Relaxed structures from a DFT study of an O vacancy near the interface of amorphous HfO2 on amorphous In2O3

They can include metastable forms and reference structures, such as a clean host or a free molecule. Learned potentials proposed many of the starting structures, and made any amorphous part.

A reaction's end (H2Hf40In52O157), relaxed in r2SCAN:
251
Lattice="11 0 0 0 11 0 0 0 26.2338" pbc="T T T"
O 5.914 9.409 0.107
O 9.524 7.042 0.19
Hf 7.708 8.097 0.218
Hf 5.6 5.426 0.339
O 0.062 4.547 0.361
In 1.865 5.672 0.538
O 3.942 6.439 0.503
O 1.034 0.762 0.596
In 9.841 0.223 0.683
O 7.723 0.831 0.74
O 2.74 3.636 0.994
O 2.819 9.594 1.123
In 5.731 0.277 1.362
In 0.753 2.897 1.439
In 4.405 8.262 1.524
O 3.784 1.216 1.595
O 6.472 7.109 1.565
O 8.655 9.268 1.631
O 9.847 2.012 1.936
In 10.74 8.268 1.894
O 1.533 7.18 2.034
In 7.869 2.934 2.1
O 5.63 4.493 2.086
In 2.107 0.104 2.46
O 6.122 1.886 2.672
In 4.208 3 2.712
O 0.97 4.69 2.893
O 8.232 4.865 2.856
O 5.439 9.829 2.929
O 0.199 10.11 2.994
O 1.319 1.91 3.291
In 7.44 9.243 3.301
O 4.321 7.295 3.45
In 6.397 5.949 3.468
In 10.104 5.306 3.591
O 10.086 7.429 3.733
In 2.359 6.383 3.754
In 10.213 1.532 3.985
O 3.516 4.462 4.137
O 8.205 2.226 4.195
O 7.143 7.612 4.433
O 2.652 10.554 4.494
In 1.614 3.558 4.631
In 6.358 1.059 4.687
O 4.363 1.992 4.677
In 4.203 8.995 4.81
O 7.876 10.556 4.833
O 10.467 3.48 4.903
In 0.745 9.565 4.989
O 2.223 8.039 5.192
O 6.393 5.019 5.431
O 1.362 5.573 5.534
In 8.913 7.559 5.571
O 10.657 0.467 5.684
In 8.235 3.662 5.738
O 9.206 5.54 5.654
In 4.762 3.718 5.854
In 3.2 0.838 6.148
O 5.088 10.635 6.075
O 6.656 2.421 6.367
O 1.835 2.546 6.431
O 10.326 8.889 6.462
O 4.564 7.903 6.645
In 8.929 10.536 6.653
In 10.825 4.91 6.84
In 2.634 6.751 6.928
O 7.552 7.936 7.129
O 4.129 5.195 7.236
In 5.974 6.349 7.175
In 0.293 1.627 7.519
O 4.175 2.314 7.508
O 9.677 3.204 7.553
O 1.852 10.922 7.629
In 5.658 9.379 7.842
In 5.988 1.435 8.055
O 1.496 5.024 8.14
O 7.371 10.787 8.103
O 10.077 0.151 8.385
O 9.824 6.051 8.445
O 1.57 7.732 8.421
In 2.944 3.644 8.549
In 0.405 9.425 8.519
O 7.207 5.164 8.603
In 8.182 7.29 9.051
O 5.945 7.707 9.097
O 4.671 10.935 9.054
O 1.464 2.196 9.36
In 9.002 4.051 9.404
In 2.661 0.4 9.617
In 0.618 6.235 9.562
O 9.617 8.835 9.624
O 6.461 2.326 9.845
In 8.612 10.906 9.976
O 4.031 4.331 10.135
In 6.053 4.405 10.202
O 1.356 9.994 10.428
O 10.673 4.613 10.541
O 9.39 1.939 10.608
O 6.63 10.025 10.929
In 5.486 0.813 11.015
In 0.385 2.744 11.14
O 3.592 7.431 11.241
O 7.935 7.372 11.174
In 5.68 8.023 11.158
O 7.916 4.34 11.294
O 3.507 1.184 11.408
O 0.603 7.103 11.437
O 5.776 5.906 11.723
In 9.766 8.27 11.711
In 2.04 8.633 11.834
O 1.938 4.259 11.961
In 3.711 5.434 11.954
O 9.055 10.287 11.99
In 8.304 2.609 12.388
O 6.771 1.208 12.567
In 7.68 5.926 12.726
O 0.927 1.503 12.832
In 0.228 5.41 12.767
In 2.947 2.468 13.018
O 10.256 3.605 13.01
O 4.572 3.723 13.148
O 5.842 8.643 13.224
O 0.203 9.054 13.23
In 7.209 10.238 13.162
O 9.551 6.798 13.334
In 10.443 10.991 13.325
O 3.138 9.098 13.542
O 9.205 1.533 14.034
O 7.244 3.582 14.172
O 4.003 6.113 14.184
O 1.629 3.826 14.485
O 3.594 1.126 14.577
O 6.742 6.099 14.584
O 0.824 6.427 14.584
Hf 0.116 2.624 14.676
Hf 4.536 8.12 14.713
O 8.729 9.274 14.667
In 2.23 10.516 14.71
Hf 5.424 4.394 14.799
Hf 10.459 7.966 14.987
O 6.827 0.348 15.133
O 0.444 0.526 15.184
Hf 2.415 5.518 15.503
Hf 7.901 2.236 15.561
O 1.157 8.876 15.649
O 9.684 3.612 15.693
O 6.167 8.473 15.897
O 3.656 3.949 16.037
O 3.802 9.82 16.047
Hf 4.894 0.681 16.109
O 5.89 2.64 16.237
O 9.281 6.562 16.242
O 3.325 7.218 16.34
Hf 7.187 6.873 16.424
Hf 8.008 10.076 16.436
O 9.024 0.855 16.587
O 5.737 5.425 16.742
O 0.882 2.366 16.799
O 10.05 9.537 16.911
Hf 10.932 0.635 17.297
Hf 9.414 4.749 17.283
O 1.656 5.132 17.335
Hf 2.252 8.596 17.273
O 8.044 3.243 17.473
O 6.181 10.777 17.469
O 3.682 1.244 17.616
Hf 2.591 3.18 17.684
O 7.862 8.418 17.78
O 1.507 10.493 17.911
Hf 6.243 3.972 17.963
O 0.642 7.599 18.126
O 7.698 5.654 18.205
O 4.393 3.556 18.694
O 10.576 4.506 18.839
Hf 9.866 8.671 18.754
O 8.473 10.469 18.81
O 10.294 1.516 19.068
O 3.269 9.083 19.054
Hf 6.562 9.849 19.145
Hf 2.932 0.163 19.257
O 1.825 1.826 19.296
Hf 1.091 5.914 19.318
O 5.953 8.012 19.545
O 2.13 4.15 19.603
O 3.162 6.447 19.576
O 9.164 7.159 19.88
O 6.271 4.483 20.011
O 4.939 10.904 20.056
Hf 0.327 2.968 20.18
Hf 7.24 6.396 20.152
O 10.509 9.882 20.229
Hf 4.101 4.785 20.291
Hf 9.057 0.605 20.432
Hf 4.08 7.942 20.513
O 7.288 1.748 20.573
O 0.604 7.411 20.711
H 3.138 2.149 20.826
O 7.277 10.224 21.069
H 3.784 2.186 21.223
O 0.297 4.901 21.235
O 8.483 5.106 21.237
O 5.231 6.382 21.217
O 2.026 10.779 21.203
O 9.633 2.48 21.332
Hf 0.857 9.129 21.719
Hf 5.875 0.713 21.761
Hf 7.485 3.449 21.764
Hf 9.938 6.472 21.847
O 7.721 7.504 21.937
O 3.172 4.592 22.006
O 2.838 8.123 22.038
O 1.112 2.446 22.053
O 5.462 2.661 22.251
O 9.372 0.08 22.381
O 10.006 8.479 22.599
O 4.271 0.041 22.745
Hf 8.084 9.476 22.853
Hf 2.406 0.997 22.955
O 6.454 4.772 23.038
Hf 1.306 4.398 23.086
O 0.67 6.431 23.248
Hf 10.194 1.775 23.327
Hf 6.471 6.751 23.404
O 6.064 8.784 23.43
O 8.168 2.677 23.461
O 6.857 0.194 23.562
Hf 4.489 4.254 23.565
O 9.217 6.24 23.843
O 4.555 6.352 23.828
O 1.159 9.022 23.778
O 0.752 0.558 23.884
O 2.992 2.753 23.865
O 10.704 3.651 24.014
Hf 2.636 7.263 23.978
O 2.516 5.189 24.527
Hf 5.017 10.215 24.54
Hf 10.483 7.835 24.66
O 8.532 8.896 24.745
O 3.109 0.33 24.916
O 3.543 8.841 24.868
O 9.357 1.131 25.065
Hf 7.433 1.782 25.155
In 9.406 4.818 25.413
O 6.897 6.49 25.356
O 5.03 3.837 25.46
O 5.48 1.083 25.553
O 1.328 7.414 25.595
Hf 1.781 9.955 25.631
In 3.558 2.182 25.904
O 7.832 3.598 26.174
O 10.827 9.435 26.205

A reaction's end (H2Hf40In52O157), relaxed in r2SCAN:
251
Lattice="11 0 0 0 11 0 0 0 26.2338" pbc="T T T"
O 7.748 3.768 0.046
O 9.542 7.124 0.248
Hf 7.726 8.128 0.199
Hf 5.749 5.373 0.313
O 5.848 9.458 0.285
O 0.018 4.584 0.399
In 1.882 5.662 0.459
O 4.011 6.351 0.476
O 1.053 0.833 0.608
In 9.848 0.241 0.706
O 7.722 0.916 0.835
O 2.711 3.666 1.016
O 2.777 9.661 1.125
In 4.274 8.232 1.275
In 5.694 0.333 1.426
In 0.742 2.92 1.434
O 3.752 1.264 1.627
O 6.604 7.092 1.596
O 8.685 9.366 1.626
In 10.769 8.28 1.834
O 9.884 2.025 1.96
O 1.563 7.176 1.998
In 7.881 2.879 2.079
O 5.609 4.561 2.127
In 2.102 0.143 2.465
O 6.074 1.992 2.699
In 4.188 3.061 2.704
O 0.953 4.7 2.915
O 0.217 10.114 3.023
O 8.183 4.693 3.199
O 1.321 1.934 3.326
O 4.326 7.452 3.319
In 7.513 9.246 3.289
O 5.619 10.176 3.264
In 6.313 6.037 3.454
In 10.125 5.355 3.603
In 2.384 6.402 3.711
O 10.027 7.461 3.685
In 10.254 1.501 3.998
O 8.219 2.01 4.136
O 3.495 4.526 4.146
O 7.114 7.651 4.449
O 2.668 10.554 4.514
In 6.314 0.948 4.624
In 1.592 3.586 4.648
O 4.3 2.017 4.672
In 4.253 9.043 4.783
O 10.41 3.472 4.911
O 7.914 10.443 4.934
In 0.772 9.555 4.995
O 2.257 8.025 5.161
In 8.121 3.74 5.347
O 6.314 5.089 5.408
O 1.278 5.598 5.504
In 8.889 7.574 5.571
O 10.712 0.45 5.708
O 9.184 5.558 5.673
In 4.755 3.715 5.841
O 5.091 10.694 6.142
In 3.191 0.86 6.153
O 6.651 2.457 6.243
O 1.823 2.552 6.438
O 10.345 8.863 6.441
O 4.582 7.934 6.611
In 8.982 10.542 6.678
In 10.764 4.839 6.838
In 2.605 6.724 6.884
O 4.107 5.211 7.202
In 5.948 6.356 7.197
O 7.559 7.921 7.154
O 4.187 2.336 7.498
In 0.315 1.601 7.562
O 9.773 3.127 7.633
O 1.873 10.9 7.628
In 5.687 9.382 7.854
In 6.018 1.441 7.956
O 1.492 4.99 8.085
O 7.394 10.802 8.079
O 10.105 0.099 8.411
O 1.552 7.685 8.379
O 9.82 6.001 8.459
In 0.423 9.385 8.544
In 2.926 3.62 8.559
O 7.194 5.163 8.592
O 4.691 10.945 9.016
In 8.184 7.228 9.054
O 5.918 7.695 9.088
O 1.495 2.143 9.373
In 9.011 3.971 9.404
In 0.632 6.163 9.543
In 2.689 0.354 9.632
O 9.617 8.8 9.616
O 6.466 2.308 9.765
In 8.61 10.852 10.013
O 4.039 4.37 10.078
In 6.056 4.372 10.187
O 1.411 9.919 10.405
O 10.709 4.514 10.503
O 9.374 1.863 10.598
O 6.669 10.006 10.843
In 5.514 0.789 10.963
In 0.383 2.64 11.168
O 7.94 7.323 11.157
In 5.699 7.992 11.167
O 7.921 4.274 11.252
O 3.605 7.407 11.27
O 3.542 1.158 11.394
O 0.615 7.041 11.392
O 5.793 5.871 11.698
In 9.775 8.22 11.695
O 1.967 4.184 11.901
In 2.038 8.584 11.889
In 3.726 5.391 11.959
O 9.047 10.226 12.041
In 8.318 2.559 12.403
O 6.773 1.168 12.527
In 0.271 5.306 12.713
In 7.696 5.848 12.707
O 0.919 1.416 12.854
O 10.236 3.538 12.96
In 2.948 2.407 13.065
O 4.58 3.676 13.094
O 5.844 8.669 13.193
O 0.22 8.96 13.176
In 7.21 10.243 13.225
O 9.574 6.709 13.274
In 10.395 10.851 13.495
O 3.121 9.094 13.586
O 9.2 1.486 14.051
O 7.245 3.533 14.129
O 4.027 6.079 14.156
O 1.581 3.79 14.418
O 6.788 6.074 14.545
O 0.884 6.352 14.476
O 3.62 1.08 14.623
Hf 0.083 2.56 14.682
Hf 4.538 8.107 14.729
O 8.881 9.294 14.746
Hf 5.437 4.354 14.77
In 2.234 10.478 14.839
Hf 10.49 7.798 14.915
O 6.875 0.324 15.16
O 0.452 0.479 15.24
Hf 2.447 5.463 15.475
Hf 7.907 2.237 15.598
O 9.647 3.626 15.654
O 1.083 8.768 15.658
O 3.628 3.871 15.89
O 6.186 8.447 15.858
O 3.861 9.778 16.07
Hf 4.922 0.654 16.174
O 5.893 2.63 16.23
O 9.309 6.526 16.197
O 3.32 7.195 16.292
Hf 7.211 6.873 16.404
Hf 8.127 10.113 16.526
O 9.071 0.916 16.644
O 0.805 2.412 16.703
O 5.751 5.427 16.656
O 10.13 9.718 17.162
Hf 9.404 4.726 17.284
O 1.706 5.078 17.326
Hf 2.202 8.491 17.305
Hf 10.999 0.685 17.477
O 8.013 3.267 17.473
O 6.263 10.748 17.501
Hf 2.542 3.107 17.596
O 3.681 1.258 17.653
O 7.94 8.405 17.737
O 1.636 10.438 17.72
Hf 6.219 4.052 17.975
O 0.63 7.469 18.116
O 7.683 5.669 18.208
O 4.284 3.808 18.413
O 10.593 4.454 18.811
Hf 9.963 8.652 18.864
O 1.463 1.575 19.046
O 8.428 10.379 18.99
O 10.024 1.584 19.1
O 3.066 8.941 19.169
Hf 6.536 9.726 19.158
Hf 2.829 0.065 19.267
Hf 1.2 5.8 19.346
O 5.84 7.873 19.353
O 2.088 3.831 19.598
O 3.175 6.133 19.661
H 5.09 2.209 19.807
O 4.822 10.745 19.832
O 9.081 7.194 19.923
O 6.149 4.534 20.022
Hf 0.222 2.914 20.159
Hf 7.173 6.431 20.176
O 10.627 9.952 20.23
Hf 4.115 3.829 20.41
Hf 8.903 0.655 20.513
Hf 4.023 7.636 20.478
O 0.538 7.423 20.622
O 7.27 1.882 20.691
H 3.458 1.812 20.962
O 7.033 10.381 21.137
Hf 5.492 1.012 21.245
O 0.293 4.915 21.186
O 2.055 10.756 21.239
O 8.418 5.163 21.309
O 9.605 2.524 21.427
O 5.485 6.616 21.457
Hf 0.898 9.099 21.705
Hf 9.919 6.545 21.829
Hf 7.447 3.548 21.909
O 1.091 2.457 22.032
O 3.148 4.69 21.986
O 7.779 7.637 21.974
O 2.83 8.085 22.02
O 5.287 2.973 22.09
O 9.321 0.127 22.424
O 10.044 8.534 22.602
O 4.423 0.219 22.763
Hf 2.467 1.074 22.877
Hf 8.011 9.585 22.913
Hf 1.311 4.449 23.02
O 6.458 4.796 23.249
O 0.691 6.489 23.187
Hf 6.449 6.836 23.333
Hf 10.236 1.8 23.356
O 8.158 2.748 23.57
Hf 4.418 4.398 23.592
O 6.092 8.842 23.584
O 1.194 9.059 23.791
O 6.997 0.16 23.939
O 0.808 0.596 23.879
O 2.963 2.833 23.86
O 9.265 6.28 23.876
O 4.526 6.447 23.866
O 10.728 3.688 24.012
Hf 2.645 7.331 23.978
O 2.49 5.242 24.521
Hf 5.068 10.355 24.528
Hf 10.495 7.877 24.643
O 8.602 8.945 24.766
O 3.145 0.407 24.874
O 3.559 8.908 24.931
O 9.422 1.245 25.154
Hf 7.437 1.74 25.177
In 9.4 4.799 25.37
O 6.894 6.59 25.353
O 4.972 3.867 25.484
O 1.312 7.413 25.595
Hf 1.785 10.069 25.561
O 5.455 1.166 25.657
In 3.538 2.239 25.893
O 10.871 9.497 26.221

A reaction's end (H2Hf40In52O157), relaxed in r2SCAN:
251
Lattice="11 0 0 0 11 0 0 0 26.2338" pbc="T T T"
O 5.917 9.405 0.107
O 9.526 7.038 0.192
Hf 7.71 8.092 0.219
Hf 5.602 5.422 0.341
O 0.064 4.542 0.363
In 1.868 5.667 0.538
O 3.944 6.435 0.504
O 1.036 0.756 0.598
In 9.843 0.217 0.685
O 7.724 0.829 0.743
O 2.743 3.63 0.995
O 2.82 9.588 1.124
In 5.732 0.272 1.363
In 0.755 2.891 1.44
In 4.406 8.256 1.526
O 3.785 1.21 1.595
O 6.475 7.103 1.566
O 8.656 9.264 1.632
O 9.85 2.006 1.937
In 10.74 8.262 1.895
O 1.532 7.173 2.035
In 7.87 2.924 2.101
O 5.628 4.487 2.087
In 2.108 0.097 2.462
O 6.121 1.88 2.675
In 4.207 2.994 2.714
O 0.969 4.683 2.895
O 8.231 4.854 2.861
O 5.439 9.823 2.929
O 0.199 10.105 2.995
O 1.321 1.904 3.293
In 7.439 9.234 3.302
In 6.396 5.94 3.469
O 4.32 7.289 3.451
In 10.103 5.3 3.592
O 10.082 7.423 3.733
In 2.358 6.375 3.755
In 10.215 1.524 3.985
O 3.515 4.455 4.139
O 8.206 2.213 4.195
O 7.14 7.603 4.434
O 2.651 10.547 4.496
In 1.613 3.552 4.633
In 6.356 1.05 4.689
O 4.362 1.985 4.679
In 4.201 8.988 4.812
O 7.873 10.545 4.836
O 10.465 3.472 4.903
In 0.743 9.558 4.99
O 2.221 8.031 5.193
O 6.392 5.011 5.433
O 1.36 5.567 5.536
In 8.911 7.552 5.573
O 10.657 0.46 5.686
In 8.235 3.654 5.735
O 9.205 5.533 5.654
In 4.761 3.711 5.855
O 5.085 10.628 6.076
In 3.199 0.832 6.15
O 6.656 2.414 6.367
O 1.833 2.541 6.433
O 10.324 8.883 6.463
O 4.561 7.897 6.648
In 8.928 10.53 6.654
In 10.823 4.905 6.842
In 2.631 6.745 6.93
O 7.549 7.93 7.13
O 4.127 5.189 7.237
In 5.972 6.344 7.177
In 0.291 1.624 7.521
O 4.173 2.309 7.511
O 9.675 3.2 7.555
O 1.851 10.919 7.633
In 5.655 9.375 7.843
In 5.988 1.431 8.057
O 1.494 5.021 8.143
O 7.37 10.783 8.104
O 10.075 0.148 8.387
O 9.821 6.049 8.445
O 1.569 7.73 8.422
In 0.404 9.423 8.522
In 2.944 3.642 8.551
O 7.205 5.162 8.607
In 8.18 7.287 9.053
O 5.944 7.706 9.1
O 4.67 10.932 9.058
O 1.464 2.195 9.362
In 9 4.047 9.406
In 2.661 0.399 9.62
In 0.616 6.234 9.564
O 9.617 8.832 9.625
O 6.461 2.325 9.846
In 8.611 10.905 9.977
O 4.03 4.332 10.137
In 6.052 4.404 10.207
O 1.355 9.994 10.431
O 10.671 4.614 10.543
O 9.39 1.94 10.609
O 6.633 10.027 10.931
In 5.487 0.813 11.018
In 0.386 2.746 11.142
O 3.593 7.434 11.243
O 7.935 7.373 11.176
In 5.681 8.025 11.161
O 7.915 4.34 11.297
O 3.508 1.185 11.409
O 0.603 7.104 11.438
O 5.776 5.908 11.725
In 9.767 8.271 11.713
In 2.041 8.633 11.838
O 1.938 4.263 11.963
In 3.712 5.437 11.956
O 9.059 10.288 11.992
In 8.307 2.61 12.391
O 6.773 1.209 12.569
In 7.681 5.928 12.728
O 0.931 1.506 12.833
In 0.229 5.412 12.77
In 2.951 2.471 13.02
O 10.259 3.606 13.013
O 4.575 3.725 13.149
O 5.846 8.645 13.226
O 0.206 9.054 13.232
In 7.213 10.24 13.164
O 9.553 6.799 13.337
In 10.448 10.993 13.324
O 3.142 9.099 13.543
O 9.209 1.532 14.036
O 7.248 3.583 14.175
O 4.006 6.114 14.186
O 1.634 3.826 14.487
O 3.6 1.128 14.579
O 6.743 6.101 14.586
O 0.826 6.428 14.588
Hf 0.12 2.625 14.677
Hf 4.54 8.121 14.714
O 8.732 9.273 14.669
In 2.236 10.519 14.712
Hf 5.427 4.394 14.801
Hf 10.463 7.968 14.99
O 6.831 0.349 15.136
O 0.449 0.527 15.184
Hf 2.418 5.518 15.505
Hf 7.906 2.236 15.564
O 1.162 8.878 15.649
O 9.689 3.612 15.696
O 6.171 8.473 15.9
O 3.66 3.95 16.039
O 3.807 9.82 16.049
Hf 4.899 0.682 16.112
O 5.894 2.64 16.24
O 9.285 6.562 16.245
O 3.329 7.218 16.342
Hf 7.19 6.873 16.426
Hf 8.013 10.076 16.438
O 9.03 0.855 16.589
O 5.741 5.424 16.745
O 0.888 2.365 16.802
O 10.055 9.536 16.912
Hf 10.938 0.635 17.298
Hf 9.418 4.749 17.285
O 1.661 5.132 17.337
Hf 2.257 8.597 17.274
O 8.049 3.242 17.476
O 6.187 10.777 17.471
O 3.687 1.244 17.619
Hf 2.597 3.18 17.686
O 7.866 8.418 17.781
O 1.512 10.494 17.913
Hf 6.248 3.971 17.966
O 0.647 7.599 18.126
O 7.702 5.653 18.208
O 4.398 3.555 18.698
O 10.581 4.505 18.841
Hf 9.871 8.67 18.756
O 8.48 10.468 18.811
O 10.301 1.514 19.07
O 3.273 9.082 19.055
Hf 6.569 9.847 19.146
Hf 2.937 0.162 19.259
O 1.832 1.826 19.299
Hf 1.096 5.913 19.319
O 5.958 8.01 19.546
O 2.135 4.149 19.605
O 3.167 6.447 19.578
O 9.168 7.159 19.882
O 6.276 4.481 20.014
O 4.944 10.9 20.059
Hf 0.333 2.967 20.182
Hf 7.245 6.394 20.155
O 10.514 9.88 20.231
Hf 4.106 4.786 20.293
Hf 9.063 0.603 20.434
Hf 4.085 7.943 20.515
O 7.294 1.745 20.575
O 0.608 7.408 20.712
H 3.146 2.143 20.832
O 7.283 10.221 21.07
H 3.792 2.175 21.228
O 0.303 4.898 21.237
O 8.49 5.102 21.237
O 5.236 6.381 21.22
O 2.031 10.776 21.205
O 9.639 2.477 21.335
Hf 0.861 9.125 21.72
Hf 5.88 0.71 21.763
Hf 7.491 3.447 21.766
Hf 9.943 6.468 21.848
O 7.726 7.5 21.94
O 3.179 4.588 22.007
O 2.843 8.12 22.04
O 1.118 2.442 22.054
O 5.47 2.657 22.255
O 9.377 0.076 22.382
O 10.01 8.475 22.601
O 4.276 0.039 22.746
Hf 8.089 9.473 22.854
Hf 2.41 0.993 22.957
O 6.459 4.77 23.038
Hf 1.312 4.395 23.087
O 0.676 6.428 23.247
Hf 10.199 1.771 23.329
Hf 6.471 6.749 23.405
O 6.066 8.782 23.428
O 8.174 2.675 23.464
O 6.863 0.19 23.563
Hf 4.495 4.249 23.566
O 9.226 6.235 23.846
O 4.557 6.347 23.829
O 1.163 9.019 23.78
O 0.756 0.554 23.887
O 2.998 2.748 23.866
O 10.71 3.646 24.016
Hf 2.64 7.259 23.98
O 2.519 5.184 24.53
Hf 5.02 10.212 24.541
Hf 10.486 7.831 24.662
O 8.534 8.891 24.747
O 3.113 0.325 24.917
O 3.547 8.838 24.869
O 9.359 1.125 25.066
Hf 7.436 1.777 25.156
In 9.409 4.812 25.414
O 6.9 6.486 25.357
O 5.035 3.832 25.461
O 5.483 1.079 25.554
O 1.331 7.409 25.596
Hf 1.784 9.951 25.632
In 3.562 2.178 25.904
O 7.835 3.593 26.176
O 10.829 9.431 26.207

A reaction's end (H2Hf40In52O157), relaxed in r2SCAN:
251
Lattice="11 0 0 0 11 0 0 0 26.2338" pbc="T T T"
O 7.751 3.764 0.045
O 9.542 7.123 0.247
Hf 7.727 8.129 0.197
Hf 5.745 5.374 0.311
O 5.851 9.46 0.282
O 0.02 4.584 0.398
In 1.883 5.664 0.458
O 4.01 6.354 0.477
O 1.056 0.83 0.608
In 9.852 0.24 0.704
O 7.724 0.915 0.834
O 2.713 3.666 1.016
O 2.782 9.656 1.126
In 4.286 8.232 1.282
In 5.696 0.333 1.424
In 0.745 2.92 1.435
O 3.753 1.263 1.626
O 6.598 7.099 1.597
O 8.687 9.365 1.626
In 10.767 8.279 1.835
O 9.887 2.024 1.958
O 1.559 7.172 2
In 7.884 2.877 2.078
O 5.609 4.562 2.126
In 2.104 0.141 2.465
O 6.076 1.993 2.697
In 4.189 3.06 2.703
O 0.953 4.697 2.916
O 0.218 10.114 3.023
O 8.185 4.691 3.198
O 1.324 1.932 3.327
O 4.325 7.45 3.323
In 7.513 9.243 3.289
O 5.619 10.173 3.26
In 6.316 6.034 3.454
In 10.127 5.354 3.604
In 2.384 6.401 3.712
O 10.026 7.46 3.686
In 10.256 1.498 3.996
O 8.221 2.007 4.133
O 3.495 4.523 4.146
O 7.114 7.648 4.45
O 2.669 10.552 4.514
In 6.315 0.946 4.623
In 1.593 3.583 4.649
O 4.302 2.014 4.672
In 4.254 9.041 4.785
O 10.41 3.469 4.911
O 7.914 10.44 4.934
In 0.773 9.553 4.996
O 2.257 8.023 5.163
In 8.124 3.736 5.346
O 6.316 5.086 5.408
O 1.278 5.596 5.504
In 8.89 7.572 5.572
O 10.713 0.449 5.708
O 9.186 5.556 5.673
In 4.756 3.713 5.84
O 5.092 10.691 6.141
In 3.193 0.858 6.152
O 6.654 2.454 6.242
O 1.825 2.55 6.439
O 10.346 8.862 6.442
O 4.583 7.932 6.612
In 8.983 10.541 6.677
In 10.765 4.837 6.839
In 2.606 6.721 6.884
O 4.109 5.208 7.201
In 5.95 6.354 7.197
O 7.56 7.919 7.154
O 4.189 2.335 7.497
In 0.316 1.599 7.562
O 9.775 3.125 7.633
O 1.874 10.898 7.628
In 5.688 9.38 7.854
In 6.02 1.439 7.956
O 1.494 4.988 8.085
O 7.395 10.8 8.078
O 10.106 0.098 8.411
O 1.552 7.683 8.38
O 9.821 5.999 8.459
In 0.423 9.383 8.543
In 2.928 3.618 8.558
O 7.195 5.161 8.592
O 4.692 10.944 9.015
In 8.184 7.227 9.055
O 5.92 7.693 9.088
O 1.496 2.141 9.373
In 9.011 3.969 9.404
In 0.634 6.161 9.543
In 2.691 0.352 9.632
O 9.617 8.798 9.616
O 6.468 2.307 9.765
In 8.611 10.85 10.013
O 4.04 4.369 10.077
In 6.057 4.371 10.187
O 1.413 9.917 10.404
O 10.71 4.512 10.503
O 9.376 1.861 10.598
O 6.67 10.005 10.842
In 5.515 0.787 10.962
In 0.384 2.639 11.168
O 7.941 7.321 11.158
In 5.701 7.991 11.167
O 7.922 4.272 11.252
O 3.606 7.406 11.27
O 3.543 1.156 11.393
O 0.616 7.04 11.392
O 5.794 5.869 11.698
In 9.777 8.219 11.695
O 1.968 4.183 11.9
In 2.039 8.583 11.888
In 3.727 5.39 11.958
O 9.049 10.225 12.041
In 8.319 2.557 12.402
O 6.774 1.167 12.526
In 0.272 5.305 12.713
In 7.697 5.846 12.707
O 0.92 1.416 12.853
O 10.237 3.537 12.96
In 2.949 2.406 13.065
O 4.581 3.675 13.094
O 5.846 8.669 13.193
O 0.221 8.959 13.175
In 7.211 10.242 13.225
O 9.575 6.708 13.275
In 10.397 10.85 13.495
O 3.122 9.092 13.586
O 9.202 1.485 14.051
O 7.247 3.534 14.128
O 4.029 6.078 14.155
O 1.582 3.79 14.417
O 6.788 6.074 14.545
O 0.885 6.351 14.476
O 3.621 1.079 14.622
Hf 0.084 2.559 14.681
Hf 4.539 8.106 14.729
O 8.883 9.293 14.746
Hf 5.438 4.353 14.77
In 2.236 10.477 14.838
Hf 10.491 7.797 14.915
O 6.877 0.323 15.159
O 0.454 0.478 15.24
Hf 2.448 5.462 15.474
Hf 7.909 2.236 15.598
O 9.649 3.625 15.654
O 1.084 8.767 15.658
O 3.628 3.869 15.889
O 6.187 8.446 15.858
O 3.862 9.777 16.07
Hf 4.923 0.654 16.174
O 5.894 2.629 16.229
O 9.309 6.525 16.197
O 3.321 7.194 16.291
Hf 7.212 6.872 16.404
Hf 8.127 10.112 16.526
O 9.072 0.915 16.643
O 0.807 2.411 16.703
O 5.752 5.426 16.656
O 10.13 9.717 17.162
Hf 9.405 4.726 17.284
O 1.707 5.078 17.325
Hf 2.204 8.491 17.304
Hf 0.001 0.685 17.477
O 8.014 3.266 17.472
O 6.264 10.747 17.5
Hf 2.543 3.106 17.595
O 3.683 1.258 17.653
O 7.941 8.404 17.737
O 1.637 10.437 17.719
Hf 6.22 4.051 17.975
O 0.631 7.469 18.116
O 7.683 5.668 18.208
O 4.285 3.808 18.413
O 10.594 4.453 18.81
Hf 9.965 8.651 18.865
O 1.463 1.574 19.045
O 8.429 10.378 18.99
O 10.025 1.584 19.099
O 3.068 8.94 19.169
Hf 6.537 9.725 19.157
Hf 2.83 0.065 19.267
Hf 1.201 5.8 19.346
O 5.841 7.873 19.354
O 2.089 3.83 19.597
O 3.176 6.133 19.66
H 5.093 2.208 19.805
O 4.824 10.745 19.83
O 9.082 7.194 19.922
O 6.15 4.534 20.022
Hf 0.223 2.914 20.158
Hf 7.174 6.43 20.176
O 10.628 9.952 20.23
Hf 4.116 3.828 20.41
Hf 8.904 0.655 20.512
Hf 4.024 7.635 20.478
O 0.539 7.422 20.622
O 7.271 1.881 20.691
H 3.462 1.81 20.957
O 7.033 10.381 21.137
Hf 5.493 1.012 21.244
O 0.294 4.915 21.185
O 2.056 10.755 21.239
O 8.419 5.162 21.309
O 9.607 2.523 21.426
O 5.486 6.614 21.457
Hf 0.899 9.099 21.705
Hf 9.92 6.545 21.829
Hf 7.448 3.547 21.908
O 1.094 2.457 22.031
O 3.149 4.689 21.986
O 7.78 7.636 21.973
O 2.831 8.084 22.02
O 5.287 2.972 22.089
O 9.322 0.126 22.423
O 10.045 8.534 22.602
O 4.425 0.218 22.762
Hf 2.467 1.073 22.877
Hf 8.012 9.585 22.912
Hf 1.312 4.449 23.02
O 6.46 4.795 23.25
O 0.691 6.489 23.188
Hf 6.451 6.835 23.333
Hf 10.237 1.8 23.355
O 8.16 2.747 23.568
Hf 4.42 4.396 23.591
O 6.094 8.841 23.584
O 1.195 9.058 23.791
O 6.999 0.159 23.937
O 0.809 0.596 23.877
O 2.964 2.832 23.861
O 9.265 6.279 23.875
O 4.529 6.446 23.867
O 10.729 3.687 24.011
Hf 2.647 7.33 23.978
O 2.491 5.242 24.521
Hf 5.07 10.355 24.527
Hf 10.496 7.876 24.642
O 8.604 8.947 24.766
O 3.146 0.405 24.875
O 3.561 8.908 24.928
O 9.424 1.244 25.153
Hf 7.44 1.739 25.177
In 9.402 4.798 25.37
O 6.894 6.59 25.354
O 4.972 3.867 25.484
O 1.314 7.415 25.595
Hf 1.79 10.064 25.564
O 5.457 1.167 25.656
In 3.539 2.238 25.893
O 10.873 9.496 26.221
